Relaxed structures: Pmn21 Cu2MgSiSe4(010) on P63/m LaBr3(10-10)

2 cells of Cu2MgSiSe4(010) on 3 of LaBr3(10-10), with [100] along [1-210]; the film is strained by +4.3% and +0.7% in the plane and −1.9% along its normal. The learned potential PET-MAD placed the film on the substrate, for up to three pairs of terminations. DFT then relaxed up to 6 Å on each side of the interface, with the rest of the substrate held and the rest of the film rigid, and the same atoms of each slab alone.

The interface (54 Br, 32 Cu, 18 La, 16 Mg, 64 Se and 16 Si atoms), relaxed in r2SCAN+rVV10:
200
Lattice="0 7.973 0 -13.5455 0 0 0 0 60.48" pbc="T T F"
Br -12.416 4.936 7.3
Br -7.9 4.936 7.3
Br -3.385 4.936 7.3
Br -12.415 1.825 8.767
Br -7.9 1.825 8.767
Br -3.385 1.825 8.767
La -10.155 4.005 9.081
La -5.64 4.005 9.081
La -1.125 4.005 9.081
Br -10.155 7.08 9.376
Br -5.64 7.08 9.376
Br -1.125 7.08 9.376
Br -12.417 4.815 11.037
Br -7.901 4.815 11.037
Br -3.386 4.815 11.037
La -12.417 7.946 11.316
La -7.902 7.946 11.316
La -3.387 7.946 11.316
Br -10.161 2.066 11.555
Br -5.645 2.066 11.555
Br -1.13 2.066 11.555
Br -10.159 6.712 13.023
Br -5.644 6.712 13.023
Br -1.129 6.712 13.023
Br -12.417 1.261 14.214
Br -7.901 1.261 14.214
Br -3.386 1.261 14.214
Br -12.417 5.865 15.681
Br -7.901 5.865 15.681
Br -3.386 5.865 15.681
La -10.159 0 15.92
La -5.644 0 15.92
La -1.129 0 15.92
Br -10.159 3.139 16.276
Br -5.644 3.139 16.276
Br -1.129 3.139 16.276
Br -12.417 0.847 17.866
Br -7.901 0.847 17.866
Br -3.386 0.847 17.866
La -12.417 3.987 18.222
La -7.901 3.987 18.222
La -3.386 3.987 18.222
Br -10.159 6.095 18.461
Br -5.644 6.095 18.461
Br -1.129 6.095 18.461
Br -10.159 2.725 19.928
Br -5.644 2.725 19.928
Br -1.129 2.725 19.928
Br -12.417 5.248 21.119
Br -7.901 5.248 21.119
Br -3.386 5.248 21.119
Br -12.433 1.895 22.475
Br -7.865 1.911 22.597
Br -3.406 1.918 22.669
La -10.151 3.998 22.799
La -1.148 4.005 22.82
La -5.633 4.037 22.87
Br -10.105 7.162 22.97
Br -1.218 7.16 23.069
Br -5.607 7.165 23.168
Br -12.425 4.819 24.654
Br -7.906 4.867 24.771
Br -3.373 4.895 24.823
La -12.413 7.952 24.838
La -7.936 7.968 25.033
La -3.339 0.03 25.207
Br -10.197 2.123 25.361
Br -1.069 2.136 25.422
Br -5.658 2.152 25.482
Br -10.32 6.767 26.541
Br -0.873 6.831 26.717
Br -5.706 6.932 26.826
Se -2.753 4.465 28.733
Se -2.88 0.809 28.784
Se -9.476 4.457 28.846
Se -9.393 0.84 28.881
Cu -11.685 0.688 29.43
Cu -5.129 0.667 29.439
Cu -11.753 4.545 29.442
Se -13.112 2.601 29.546
Cu -4.969 4.597 29.455
Se -6.32 2.672 29.668
Si -1.945 2.644 29.834
Mg -1.911 6.62 29.936
Si -8.649 2.678 29.997
Se -12.767 6.62 30.042
Mg -8.707 6.605 30.094
Se -6.046 6.587 30.16
Mg -11.997 2.63 31.955
Mg -5.175 2.615 32.014
Se -2.532 2.617 32.061
Se -9.344 2.642 32.173
Si -12.04 6.614 32.241
Si -5.246 6.602 32.298
Se -2.916 6.61 32.349
Se -9.722 6.622 32.442
Cu -8.539 0.628 33.227
Cu -1.786 0.611 33.207
Cu -8.533 4.65 33.231
Cu -1.79 4.63 33.201
Se -12.891 0.51 33.288
Se -6.107 0.506 33.319
Se -12.892 4.744 33.288
Se -6.101 4.73 33.328
Se -9.508 0.776 35.461
Se -2.735 0.776 35.461
Se -9.505 4.475 35.459
Se -2.732 4.475 35.459
Cu -11.957 0.633 35.561
Cu -5.184 0.633 35.561
Cu -11.95 4.618 35.564
Cu -5.177 4.618 35.564
Se -13.091 2.627 36.385
Se -6.319 2.627 36.385
Si -8.643 2.626 36.539
Si -1.87 2.626 36.539
Se -12.748 6.612 36.687
Mg -8.613 6.612 36.695
Se -5.975 6.612 36.687
Mg -1.841 6.612 36.695
Mg -11.996 2.627 38.712
Se -9.358 2.627 38.715
Mg -5.223 2.627 38.712
Se -2.585 2.627 38.715
Si -12.032 6.614 38.864
Si -5.259 6.614 38.864
Se -9.708 6.613 39.022
Se -2.936 6.613 39.022
Cu -8.566 0.633 39.842
Cu -1.794 0.633 39.842
Cu -8.562 4.622 39.842
Cu -1.79 4.622 39.842
Se -12.894 0.491 39.943
Se -6.122 0.491 39.943
Se -12.892 4.764 39.946
Se -6.119 4.764 39.946
Se -9.508 0.776 42.093
Se -2.735 0.776 42.093
Se -9.505 4.475 42.091
Se -2.732 4.475 42.091
Cu -11.957 0.633 42.192
Cu -5.184 0.633 42.192
Cu -11.95 4.618 42.195
Cu -5.177 4.618 42.195
Se -13.091 2.627 43.016
Se -6.319 2.627 43.016
Si -8.643 2.626 43.17
Si -1.87 2.626 43.17
Se -12.748 6.612 43.319
Mg -8.613 6.612 43.326
Se -5.975 6.612 43.319
Mg -1.841 6.612 43.326
Mg -11.996 2.627 45.343
Se -9.358 2.627 45.346
Mg -5.223 2.627 45.343
Se -2.585 2.627 45.346
Si -12.032 6.614 45.495
Si -5.259 6.614 45.495
Se -9.708 6.613 45.653
Se -2.936 6.613 45.653
Cu -8.566 0.633 46.473
Cu -1.794 0.633 46.473
Cu -8.562 4.622 46.474
Cu -1.79 4.622 46.474
Se -12.894 0.491 46.574
Se -6.122 0.491 46.574
Se -12.892 4.764 46.577
Se -6.119 4.764 46.577
Se -9.508 0.776 48.724
Se -2.735 0.776 48.724
Se -9.505 4.475 48.722
Se -2.732 4.475 48.722
Cu -11.957 0.633 48.824
Cu -5.184 0.633 48.824
Cu -11.95 4.618 48.827
Cu -5.177 4.618 48.827
Se -13.095 2.627 49.593
Se -6.322 2.627 49.593
Si -8.637 2.626 49.78
Si -1.864 2.626 49.78
Se -12.715 6.613 49.927
Se -5.943 6.613 49.927
Mg -8.593 6.612 49.995
Mg -1.82 6.612 49.995
Mg -12.043 2.629 51.948
Mg -5.27 2.629 51.948
Se -9.361 2.624 51.961
Se -2.588 2.624 51.961
Si -12.028 6.616 52.13
Si -5.255 6.616 52.13
Se -9.67 6.611 52.387
Se -2.898 6.611 52.387
Cu -8.286 0.571 52.494
Cu -1.514 0.571 52.494
Cu -8.283 4.675 52.497
Cu -1.51 4.675 52.497
Se -12.833 0.487 53.217
Se -6.06 0.487 53.217
Se -12.831 4.771 53.219
Se -6.058 4.771 53.219

The strained slab of Pmn21 Cu2MgSiSe4(010) alone (32 Cu, 16 Mg, 64 Se and 16 Si atoms), relaxed in r2SCAN+rVV10:
128
Lattice="0 7.973 0 -13.5455 0 0 0 0 38.4" pbc="T T F"
Se -9.449 0.773 6.992
Se -2.676 0.774 6.992
Se -9.448 4.47 6.994
Se -2.676 4.47 6.993
Cu -11.684 0.689 7.697
Cu -4.911 0.689 7.698
Cu -11.684 4.551 7.698
Cu -4.912 4.551 7.698
Se -13.053 2.62 7.825
Se -6.28 2.621 7.825
Si -8.646 2.621 8.083
Si -1.874 2.622 8.083
Se -12.753 6.607 8.243
Se -5.981 6.607 8.243
Mg -8.664 6.609 8.268
Mg -1.892 6.609 8.269
Mg -11.954 2.621 10.205
Mg -5.181 2.622 10.205
Se -9.306 2.621 10.287
Se -2.533 2.621 10.287
Si -12.017 6.607 10.434
Si -5.244 6.607 10.434
Se -9.7 6.607 10.622
Se -2.927 6.608 10.622
Cu -8.542 0.626 11.403
Cu -1.769 0.627 11.403
Cu -8.54 4.615 11.402
Cu -1.768 4.615 11.402
Se -12.881 0.497 11.484
Se -6.109 0.497 11.484
Se -12.88 4.745 11.486
Se -6.107 4.745 11.486
Se -9.509 0.768 13.643
Se -2.736 0.768 13.643
Se -9.506 4.468 13.641
Se -2.733 4.468 13.641
Cu -11.957 0.626 13.743
Cu -5.185 0.626 13.743
Cu -11.951 4.61 13.746
Cu -5.178 4.61 13.746
Se -13.092 2.619 14.567
Se -6.319 2.619 14.567
Si -8.644 2.618 14.721
Si -1.871 2.618 14.721
Se -12.749 6.604 14.87
Mg -8.614 6.604 14.877
Se -5.976 6.604 14.87
Mg -1.841 6.604 14.877
Mg -11.997 2.619 16.894
Se -9.359 2.619 16.897
Mg -5.224 2.619 16.894
Se -2.586 2.619 16.897
Si -12.033 6.606 17.046
Si -5.26 6.606 17.046
Se -9.709 6.605 17.204
Se -2.936 6.605 17.204
Cu -8.567 0.625 18.024
Cu -1.795 0.625 18.024
Cu -8.563 4.614 18.024
Cu -1.79 4.614 18.024
Se -12.895 0.483 18.125
Se -6.122 0.483 18.125
Se -12.893 4.756 18.128
Se -6.12 4.756 18.128
Se -9.509 0.768 20.275
Se -2.736 0.768 20.275
Se -9.506 4.468 20.273
Se -2.733 4.468 20.273
Cu -11.957 0.626 20.375
Cu -5.185 0.626 20.375
Cu -11.951 4.61 20.378
Cu -5.178 4.61 20.378
Se -13.092 2.619 21.198
Se -6.319 2.619 21.198
Si -8.644 2.618 21.352
Si -1.871 2.618 21.352
Se -12.749 6.604 21.501
Mg -8.614 6.604 21.508
Se -5.976 6.604 21.501
Mg -1.841 6.604 21.508
Mg -11.997 2.619 23.525
Se -9.359 2.619 23.528
Mg -5.224 2.619 23.525
Se -2.586 2.619 23.528
Si -12.033 6.606 23.677
Si -5.26 6.606 23.677
Se -9.709 6.605 23.835
Se -2.936 6.605 23.835
Cu -8.567 0.625 24.655
Cu -1.795 0.625 24.655
Cu -8.563 4.614 24.656
Cu -1.79 4.614 24.656
Se -12.895 0.483 24.756
Se -6.122 0.483 24.756
Se -12.893 4.756 24.759
Se -6.12 4.756 24.759
Se -9.509 0.768 26.906
Se -2.736 0.768 26.906
Se -9.506 4.468 26.904
Se -2.733 4.468 26.904
Cu -11.957 0.626 27.006
Cu -5.185 0.626 27.006
Cu -11.951 4.61 27.009
Cu -5.178 4.61 27.009
Se -13.096 2.619 27.775
Se -6.323 2.619 27.775
Si -8.638 2.618 27.962
Si -1.865 2.618 27.962
Se -12.716 6.605 28.11
Se -5.944 6.605 28.11
Mg -8.594 6.604 28.177
Mg -1.821 6.604 28.177
Mg -12.043 2.621 30.13
Se -9.362 2.617 30.143
Mg -5.271 2.621 30.13
Se -2.589 2.617 30.143
Si -12.029 6.608 30.312
Si -5.256 6.608 30.312
Se -9.671 6.603 30.569
Se -2.899 6.603 30.569
Cu -8.287 0.563 30.676
Cu -1.515 0.563 30.676
Cu -8.284 4.667 30.679
Cu -1.511 4.667 30.679
Se -12.834 0.479 31.399
Se -6.061 0.479 31.399
Se -12.832 4.763 31.401
Se -6.059 4.763 31.401
